Relaxed crystal structures

SnTe5 (C2), relaxed in r2SCAN+rVV10:
{"group": "C2", "cell": {"a": 7.368, "b": 4.526, "c": 11.551, "beta": 87.99}, "sites": [["Sn", "2a", 0, 0.31, 0], ["Te", "4c", 0.1591, 0.8474, 0.1498], ["Te", "4c", 0.8379, 0.7556, 0.3366], ["Te", "2b", 0, 0.1719, 0.5]]}

AgTe5 (P-1), relaxed in r2SCAN+rVV10:
{"group": "P-1", "cell": {"a": 4.322, "b": 9.25, "c": 9.327, "alpha": 96.4, "beta": 77.78, "gamma": 102.53}, "sites": [["Ag", "2i", 0.653, 0.2906, 0.9603], ["Te", "2i", 0.2558, 0.4366, 0.8202], ["Te", "2i", 1.0505, 0.1484, 0.1023], ["Te", "2i", 0.2995, -0.0372, 0.2834], ["Te", "2i", 0.312, 0.2073, 0.5506], ["Te", "2i", 0.9711, 0.38, 0.3711]]}

AgTe5 (P-1), no spin, relaxed in r2SCAN+rVV10:
{"group": "P-1", "cell": {"a": 4.316, "b": 9.256, "c": 9.404, "alpha": 90.81, "beta": 104.35, "gamma": 102.42}, "sites": [["Ag", "2i", 1.1125, 0.2899, 0.9599], ["Te", "2i", 0.5769, 0.4364, 0.8203], ["Te", "2i", 0.6518, 0.1485, 0.1024], ["Te", "2i", 0.0826, -0.0371, 0.2834], ["Te", "2i", 0.3627, 0.2075, 0.5509], ["Te", "2i", 0.8427, 0.3801, 0.3713]]}
